Relaxed structures: amorphous Mo46Ni27W27

A learned potential made each cell by melting and quenching, and DFT then relaxed it at 0 K.

A cell of the glass, with its volume free (Mo46Ni27W27), relaxed in r2SCAN:
100
Lattice="11.3392 0 0 0 11.3392 0 0 0 11.3392" pbc="T T T"
W 8.122 3.995 0.027
Ni 10.347 5.529 0.248
Mo 2.837 2.361 0.267
W 1.381 4.637 0.273
Ni 0.983 7.195 0.499
Mo 3.083 8.996 0.475
Ni 10.523 2.982 0.573
Ni 0.517 1.01 0.702
W 7.994 6.599 0.855
Mo 0.121 9.774 0.876
W 5.53 2.773 1.216
Mo 9.64 0.549 1.465
Ni 5.842 5.409 1.567
Mo 3.467 6.723 1.589
Mo 5.972 8.229 1.736
Mo 6.73 0.121 1.789
W 8.491 9.249 1.833
Ni 4.571 10.389 1.982
Mo 2.224 11.143 2.015
Mo 8.107 2.481 2.196
W 10.355 7.198 2.277
Mo 3.453 4.293 2.435
Mo 1.258 2.668 2.533
Mo 10.481 4.151 2.628
Mo 1.157 5.73 2.728
Mo 1.358 8.462 2.831
W 8.053 5.236 2.938
W 3.952 1.568 2.957
Ni 3.778 8.582 3.241
Ni 0.022 10.91 3.232
Ni 10.311 1.683 3.619
W 5.827 3.977 3.841
Mo 5.637 6.642 3.831
Mo 8.628 10.987 3.945
Mo 6.18 9.756 3.954
W 8.181 7.84 4.053
Mo 6.256 1.403 4.188
Ni 3.927 10.79 4.275
Ni 3.132 5.953 4.364
Mo 10.533 8.884 4.505
Mo 8.522 3.372 4.59
W 1.688 1.128 4.665
W 10.2 5.656 4.722
Ni 1.266 4.454 4.881
Mo 3.539 3.439 5.05
Mo 1.843 9.876 5.137
Ni 10.9 2.949 5.478
W 0.984 7.099 5.521
Mo 3.941 7.911 5.569
Mo 10.761 0.124 5.746
Mo 7.378 5.789 5.713
Ni 6.422 8.36 5.936
Mo 4.152 1.183 6.088
Ni 4.959 5.335 6.086
Ni 6.751 11.034 6.116
W 8.485 1.449 6.206
Ni 8.669 9.458 6.33
Mo 6.348 2.956 6.389
W 9.8 7.087 6.762
Mo 1.717 2.648 6.9
Mo 4.429 10.147 6.856
Mo 9.15 4.223 6.963
W 2.66 5.616 6.974
Ni 0.235 4.825 7.115
W 11.217 9.319 7.244
Ni 4.161 3.416 7.54
W 2.329 8.302 7.561
Mo 1.732 11.142 7.585
Ni 7.58 7.31 7.717
Mo 10.739 1.82 7.8
W 4.972 7.484 7.979
Mo 6.618 4.862 8.122
W 6.816 9.575 8.219
Mo 8.849 11.316 8.252
Mo 5.986 0.638 8.586
Ni 9.346 8.707 8.724
Mo 3.416 1.263 8.835
W 8.084 2.723 8.805
Ni 4.408 5.313 8.864
Mo 2.145 4.071 9.145
Mo 0.18 6.459 9.204
Mo 8.933 5.818 9.326
Mo 3.917 9.684 9.359
Mo 10.567 3.893 9.547
Ni 11.038 10.899 9.51
Mo 0.962 1.898 9.794
W 5.309 2.953 9.756
W 1.108 8.963 9.809
W 2.709 6.855 9.898
W 7.294 7.896 10.178
Ni 9.774 1.434 10.301
Ni 6.376 5.514 10.478
Ni 2.047 11.126 10.671
Ni 4.92 7.408 10.791
Mo 8.693 10.395 10.756
Mo 7.346 1.322 10.92
Mo 10.017 8.039 11
W 6.002 9.938 11.03
W 4.095 4.815 11.206
Mo 4.471 0.571 11.298

A cell of the glass, with its volume free (Mo46Ni27W27), relaxed in r2SCAN:
100
Lattice="11.3326 0 0 0 11.3326 0 0 0 11.3326" pbc="T T T"
Mo 7.545 2.753 0.483
Mo 6.031 9.746 0.479
W 3.179 10.393 0.584
Mo 9.722 1.309 0.741
Mo 3.583 6.044 0.73
Mo 10.872 6.98 0.738
W 2.147 3.381 0.765
Ni 5.878 4.919 0.834
W 0.81 0.436 0.934
W 10.611 3.986 0.89
Mo 8.32 5.426 1.207
Mo 6.577 7.438 1.338
Ni 1.879 7.877 1.251
W 8.62 9.888 1.25
Ni 7.09 0.499 1.549
Mo 4.89 2.059 1.456
Ni 9.042 7.74 2.174
W 4.276 8.363 2.248
Ni 10.899 9.611 2.203
Mo 1.129 5.44 2.282
Mo 3.883 4.042 2.589
Mo 2.403 1.389 2.66
Ni 8.938 3.052 2.725
W 4.821 11.168 2.74
Ni 6.618 3.933 2.768
Ni 5.271 6.032 2.865
W 2.043 9.752 2.871
Mo 0.082 2.672 2.98
Mo 9.091 0.326 3.14
Ni 0.474 7.694 3.218
Mo 9.976 5.579 3.285
W 6.914 9.423 3.398
Mo 6.883 1.596 3.788
Mo 2.989 6.622 3.753
Mo 7.544 6.605 3.897
Mo 0.028 11.306 4.01
W 9.683 8.671 4.365
W 4.301 1.833 4.524
Mo 2.239 4.244 4.579
Mo 3.991 9.652 4.668
W 7.933 4.034 4.822
W 5.195 4.485 4.936
W 5.31 7.407 5.004
Mo 2.358 0.091 5.181
Ni 0.921 9.157 5.241
Mo 10.71 4.129 5.318
Ni 5.985 10.976 5.284
Mo 9.46 1.841 5.362
Mo 0.604 6.483 5.425
Mo 1.08 2.149 5.459
Mo 8.506 10.792 5.645
Ni 9.233 6.241 5.784
Ni 2.888 7.964 5.986
W 6.546 2.055 6.343
Ni 6.924 5.782 6.285
Mo 7.433 8.456 6.288
Mo 3.56 5.794 6.638
Mo 3.674 2.931 6.732
Mo 11.033 11.288 6.654
Ni 4.221 0.349 6.797
Mo 10.303 8.246 6.811
Ni 4.973 9.291 6.918
Mo 8.474 3.896 7.424
Mo 1.538 4.224 7.421
W 2.327 9.921 7.393
Ni 10.844 2.536 7.552
Ni 8.774 1.086 7.718
Ni 5.621 7.029 7.696
W 10.649 5.349 7.833
Mo 6.484 11.117 7.841
W 1.38 7.105 7.882
W 1.9 1.223 8.013
Mo 5.485 4.366 8.064
W 8.165 6.725 8.266
Mo 9.012 9.781 8.394
Ni 3.705 8.076 8.459
Ni 0.29 9.595 8.528
Ni 4.494 1.719 8.727
W 6.872 2.27 9.026
Mo 6.352 8.985 9.147
W 10.709 0.458 9.349
Ni 2.806 3.393 9.343
Mo 4.027 10.573 9.262
Mo 10.59 7.604 9.438
Mo 3.509 5.857 9.485
Mo 9.337 2.728 9.686
Ni 7.266 4.508 9.997
Ni 1.613 10.93 9.985
Mo 0.524 2.717 10.115
Mo 9.537 5.255 10.234
W 6.033 6.539 10.189
W 1.892 8.412 10.197
Mo 8.122 0.009 10.315
Mo 1.137 5.421 10.342
W 4.805 3.473 10.645
W 5.541 0.676 10.777
Ni 3.006 1.4 10.771
W 8.375 8.052 10.771
Ni 4.31 8.216 10.861
Mo 10.863 9.691 11.047

A cell of the glass, with its volume free (Mo46Ni27W27), relaxed in r2SCAN:
100
Lattice="11.351 0 0 0 11.351 0 0 0 11.351" pbc="T T T"
Mo 3.073 9.296 0.004
Mo 4.599 2.036 0.084
Ni 0.308 1.211 0.338
W 5.653 8.098 0.297
Ni 4.078 4.529 0.824
Ni 8.365 4.775 0.91
Mo 1.439 5.453 0.872
Mo 7.249 1.49 0.958
W 2.025 2.975 0.994
W 8.268 7.388 1.023
W 2.905 0.364 1.063
Mo 10.19 9.144 1.181
Mo 6.076 5.746 1.352
W 1.097 7.96 1.356
W 10.694 3.528 1.658
Mo 7.591 10.074 1.652
W 3.701 7.033 1.785
W 9.815 0.753 1.852
Mo 4.803 9.768 2.188
Mo 0.923 10.453 2.157
W 10.409 6.241 2.297
Ni 8.457 2.923 2.481
Mo 5.858 3.451 2.478
W 5.473 0.813 2.665
Ni 3.445 2.267 2.733
Ni 6.316 7.839 2.855
Mo 0.772 1.542 3.03
Ni 2.699 9.004 3.109
Ni 7.958 0.76 3.428
Mo 3.566 4.648 3.409
Mo 7.775 5.591 3.406
Ni 1.853 6.679 3.423
W 8.776 8.154 3.509
Mo 0.798 4.472 3.62
Ni 9.706 4.267 4.019
Mo 0.096 8.468 3.979
Mo 3.329 0.16 4.07
Mo 9.963 10.652 4.136
W 7.022 9.928 4.223
Mo 4.455 6.807 4.26
Ni 4.714 9.326 4.639
Ni 4.744 2.518 4.709
Mo 7.45 2.795 4.689
Mo 10.203 2.047 4.789
Ni 6.048 4.9 5.034
W 2.084 2.796 5.103
Mo 10.027 6.486 5.132
Mo 1.175 0.267 5.314
Ni 7.079 7.24 5.391
W 2.355 8.524 5.431
Ni 5.462 0.374 5.495
Mo 2.031 5.749 5.86
W 7.893 0.367 5.957
Mo 9.09 8.989 6.144
Ni 0.25 9.64 6.225
Mo 4.106 4.338 6.341
W 11.169 4.433 6.281
Mo 8.372 4.674 6.302
Ni 6.343 9.605 6.612
Mo 4.695 7.58 6.657
Ni 10.217 0.079 6.775
Mo 3.823 10.199 6.832
Mo 6.193 2.776 6.938
W 3.473 1.489 7.006
Ni 0.203 2.04 7.014
W 0.357 7.382 7.021
Mo 8.878 2.18 7.437
Mo 6.276 5.664 7.663
W 1.986 3.48 7.927
W 1.361 11.275 7.987
Mo 5.693 0.232 8.134
Mo 7.542 7.995 8.059
W 9.523 6.309 8.168
W 3.57 5.847 8.293
Mo 2.235 8.753 8.42
W 8.151 10.642 8.425
Mo 10.552 9.48 8.477
Ni 10.252 3.85 8.553
Mo 0.949 5.644 8.901
W 4.794 3.201 8.998
W 5.015 8.427 9.047
Mo 10.564 1.012 9.243
Mo 7.774 4.309 9.195
Mo 7.242 1.643 9.569
Mo 3.6 11.123 9.563
Ni 2.259 1.798 9.912
Ni 5.276 5.562 10.108
Mo 0.477 7.841 10.139
Ni 9.339 8.046 10.101
Ni 2.822 4.223 10.235
Ni 7.432 6.54 10.181
W 0.378 3.446 10.383
Ni 7.352 9.132 10.356
Mo 3.111 6.815 10.62
Mo 0.823 10.46 10.563
W 10.119 5.707 10.831
Mo 9.053 11.072 10.903
Mo 9.227 2.69 10.995
Mo 5.617 10.825 11.117
Ni 6.389 3.714 11.202

A cell of the glass, with its volume free (Mo46Ni27W27), relaxed in r2SCAN:
100
Lattice="11.3515 0 0 0 11.3515 0 0 0 11.3515" pbc="T T T"
W 2.485 1.792 0.049
Mo 9.792 0.582 0.092
Mo 5.545 2.13 0.2
Mo 5.29 9.106 0.249
Mo 8.657 2.841 0.708
Mo 4.085 4.57 0.723
W 2.772 8.626 0.7
W 8.274 5.538 0.883
Mo 0.959 11.045 0.921
Mo 7.112 0.164 1.072
Ni 2.169 6.073 1.321
Mo 10.76 5.035 1.387
W 4.16 11.193 1.478
Ni 6.38 4.152 1.581
Mo 9.397 9.804 1.58
Mo 7.348 8.167 1.692
W 0.284 8.267 1.797
Mo 1.69 3.6 1.868
Mo 4.817 6.712 1.864
W 10.824 2.128 2.298
Mo 4.081 2.525 2.5
Mo 1.903 1.065 3.03
W 6.464 1.845 2.957
Ni 7.053 6.032 3.094
Mo 9.398 7.09 3.078
W 2.186 9.857 3.15
W 8.708 4 3.248
Ni 0.631 6.096 3.167
Mo 4.758 8.912 3.168
Mo 8.827 0.882 3.279
Ni 3.334 5.023 3.285
Mo 2.627 7.354 3.306
Mo 6.879 10.252 3.306
Mo 11.014 10.749 3.444
Ni 0.231 3.821 3.908
Mo 5.624 4.293 3.957
Ni 9.198 9.386 4.211
Mo 4.016 0.055 4.518
Ni 7.209 7.957 4.54
Ni 0.159 8.289 4.454
W 2.583 3.152 4.709
Ni 0.215 1.54 4.803
Mo 4.983 6.73 4.882
Ni 6.739 0.469 5.14
W 10.648 5.674 5.08
Ni 7.362 2.848 5.221
Ni 3.007 8.656 5.302
Mo 7.939 5.479 5.452
W 1.234 10.561 5.545
Ni 9.425 0.394 5.582
Mo 4.938 2.245 5.577
Mo 9.708 2.986 5.583
Mo 1.974 5.917 5.574
Mo 5.364 9.309 5.971
Mo 9.425 7.563 6.163
W 7.898 9.884 6.242
Ni 0.812 3.617 6.346
Ni 10.399 9.784 6.447
Mo 2.323 1.3 6.542
W 5.727 4.736 6.532
Mo 0.962 7.843 6.822
W 3.335 3.836 7.231
Mo 6.68 7.445 7.243
W 5.225 0.197 7.299
W 7.681 1.297 7.316
Mo 11.017 1.406 7.259
Mo 3.708 6.981 7.286
W 3.047 9.984 7.436
Ni 7.961 3.771 7.526
W 10.336 4.84 7.529
Mo 0.659 10.365 8.199
Mo 1.596 5.516 8.437
Ni 6.799 9.947 8.439
Mo 5.702 2.485 8.505
W 9.016 8.632 8.558
Ni 10.844 7.084 8.734
Mo 9.425 11.199 8.725
Ni 3.137 1.229 8.836
W 8.28 6.01 8.802
Mo 1.052 2.999 8.872
W 5.336 5.55 8.936
Mo 4.627 8.745 9.041
Ni 1.878 8.239 9.174
W 9.552 2.495 9.322
W 3.758 3.548 9.788
Ni 6.903 7.849 9.845
Ni 0.467 0.796 9.876
Ni 7.51 1.166 10.026
Mo 5.139 0.049 10.075
Mo 10.407 4.837 10.15
W 7.08 3.978 10.223
Mo 2.675 10.545 10.293
Mo 3.462 6.553 10.42
Mo 11.09 9.508 10.536
W 7.958 9.925 10.633
Ni 1.635 4.472 10.875
W 0.722 6.829 10.866
Ni 6.134 6.209 11.249
Mo 9.537 7.503 11.215
Ni 11.298 2.75 11.309

A cell of the glass, with its volume free (Mo46Ni27W27), relaxed in r2SCAN:
100
Lattice="11.3505 0 0 0 11.3505 0 0 0 11.3505" pbc="T T T"
Mo 5.039 7.965 0.067
Mo 7.308 10.096 0.056
Ni 3.179 9.759 0.285
W 3.493 5.225 0.399
W 0.895 3.929 0.527
W 4.908 0.354 0.935
Mo 0.6 6.349 0.956
W 7.435 1.414 1.1
W 0.27 8.906 1.147
Mo 9.727 2.729 1.189
Mo 5.712 3.432 1.195
Mo 10.548 0.013 1.364
Mo 3.32 2.493 1.373
Ni 1.988 0.145 1.457
Mo 7.873 4.952 1.558
Ni 9.04 9.38 1.655
W 2.795 7.508 1.816
W 7.008 7.779 1.892
Mo 5.153 5.999 2.375
Mo 4.706 9.205 2.439
Ni 6.855 10.539 2.393
W 9.594 7.103 2.545
Mo 0.665 2.368 2.559
Mo 10.596 4.749 2.703
Mo 2.248 4.879 2.914
Mo 1.981 9.631 3.104
Ni 3.62 0.294 3.196
Mo 8.77 0.546 3.251
Mo 5.82 1.623 3.305
Ni 4.615 3.898 3.531
Ni 10.61 9.373 3.521
Mo 7.676 3.476 3.557
Mo 0.575 7.119 3.724
Mo 0.228 0.331 3.795
Ni 7.747 6.124 3.941
Mo 8.244 8.954 4.122
W 2.764 2.395 4.238
Ni 10.008 2.579 4.273
W 3.357 7.16 4.427
Mo 5.918 7.974 4.448
Mo 6.585 10.689 4.853
W 0.738 3.977 5.021
Ni 5.602 5.532 5
W 3.83 9.704 5.025
W 9.919 5.425 5.245
Ni 2.244 0.206 5.258
Mo 7.753 1.81 5.5
W 0.723 9.51 5.613
W 9.493 10.971 5.567
W 4.666 0.766 5.741
Mo 5.433 3.172 5.804
Mo 3.317 4.715 5.921
Mo 10.024 7.999 5.945
Ni 7.631 4.523 5.971
Mo 1.267 6.457 6.036
Mo 0.145 1.274 6.193
W 7.382 6.983 6.418
Ni 2.711 8.447 6.749
Ni 7.93 9.404 6.844
W 9.806 3.432 6.861
W 4.602 6.945 6.935
W 2.74 2.164 7.08
Mo 5.383 9.352 7.117
Mo 6.731 0.313 7.387
Ni 1.055 3.91 7.696
W 1.982 10.834 7.684
Ni 7.296 2.939 7.773
Mo 10.805 5.865 7.934
W 10.443 10.417 8.044
Ni 4.264 0.133 8.114
Mo 9.124 1.324 8.105
Mo 5.878 4.905 8.121
Ni 4.934 2.415 8.175
Ni 2.358 6.436 8.199
W 0.672 8.355 8.185
Ni 3.452 4.343 8.363
Mo 8.354 5.368 8.417
W 9.222 8.006 8.526
Mo 0.511 1.474 8.676
Mo 6.468 7.779 8.98
Mo 3.475 8.93 9.06
Ni 8.005 10.337 9.053
Ni 4.299 6.327 9.582
Mo 10.594 3.457 9.652
W 6.485 1.29 9.891
Ni 1.107 5.341 9.866
Ni 2.419 3.115 10.034
Mo 5.342 10.272 9.992
Mo 3.104 0.675 10.169
Ni 4.945 3.625 10.189
Mo 0.972 10.296 10.245
Ni 10.981 7.552 10.314
Mo 7.891 3.373 10.35
Mo 9.457 0.744 10.474
Mo 2.133 7.565 10.601
Ni 9.811 9.639 10.616
W 6.438 5.685 10.857
Mo 9.737 5.366 11.025
W 8.347 7.604 11.006
Mo 0.743 1.492 11.192
